Relaxed crystal structures

La3Ga (Pm-3m), relaxed in PBEsol:
{"group": "Pm-3m", "cell": {"a": 4.835}, "sites": [["La", "3c", 0, 0.5, 0.5], ["Ga", "1a", 0, 0, 0]]}
